Relaxed crystal structures

Ag2GaAlO4 (P-3m1), relaxed in HSE06:
{"group": "P-3m1", "cell": {"a": 2.942, "c": 12.305}, "sites": [["Ag", "2d", "1/3", "2/3", 0.253], ["Ga", "1a", 0, 0, 0], ["Al", "1b", 0, 0, 0.5], ["O", "2d", "1/3", "2/3", 0.0826], ["O", "2d", "1/3", "2/3", 0.4237]]}

Ag2GaAlO4 (Pc), relaxed in HSE06:
{"group": "Pc", "cell": {"a": 5.461, "b": 5.529, "c": 8.906, "beta": 127.57}, "sites": [["Ag", "2a", 0, 0.1989, 0], ["Ag", "2a", 0.2429, 0.3077, 0.746], ["Ga", "2a", 0.5001, 0.1889, 0.4985], ["Al", "2a", 0.7507, 0.3101, 0.2489], ["O", "2a", 0.112, 0.2831, 0.2945], ["O", "2a", 0.4795, 0.1309, 0.0493], ["O", "2a", 0.6325, 0.3838, 0.7033], ["O", "2a", 0.7788, 0.214, 0.4473]]}

Ag2MgGeO4 (I-4), relaxed in HSE06:
{"group": "I-4", "cell": {"a": 5.062, "c": 8.669}, "sites": [["Ag", "2a", 0, 0, 0], ["Ag", "2c", 0, 0.5, 0.25], ["Mg", "2b", 0, 0, 0.5], ["Ge", "2d", 0, 0.5, 0.75], ["O", "8g", 0.1606, 0.2671, 0.6327]]}

Ag2O3 (Fdd2), relaxed in HSE06:
{"group": "Fdd2", "cell": {"a": 10.435, "b": 12.742, "c": 3.818}, "sites": [["Ag", "16b", 0.1168, 0.2039, 0], ["O", "8a", 0, 0, 0.0673], ["O", "16b", 0.0183, 0.3318, 0.1321]]}

Ag2MgSiO4 (Pc), relaxed in HSE06:
{"group": "Pc", "cell": {"a": 5.469, "b": 5.558, "c": 8.807, "beta": 128.06}, "sites": [["Ag", "2a", 0, 0.1927, 0], ["Ag", "2a", 0.2382, 0.3171, 0.7436], ["Mg", "2a", 0.4958, 0.1861, 0.4981], ["Si", "2a", 0.7457, 0.3122, 0.2478], ["O", "2a", 0.0775, 0.286, 0.2867], ["O", "2a", 0.4852, 0.1508, 0.0578], ["O", "2a", 0.6382, 0.4055, 0.7106], ["O", "2a", 0.7794, 0.2131, 0.4348]]}

AgGaO2 (Pna21), relaxed in HSE06:
{"group": "Pna2_1", "cell": {"a": 5.611, "b": 7.147, "c": 5.509}, "sites": [["Ag", "4a", 0.055, 0.1244, 0], ["Ga", "4a", 0.0604, 0.6248, 0.0045], ["O", "4a", 0.0384, 0.5824, 0.3341], ["O", "4a", 0.124, 0.1695, 0.4271]]}
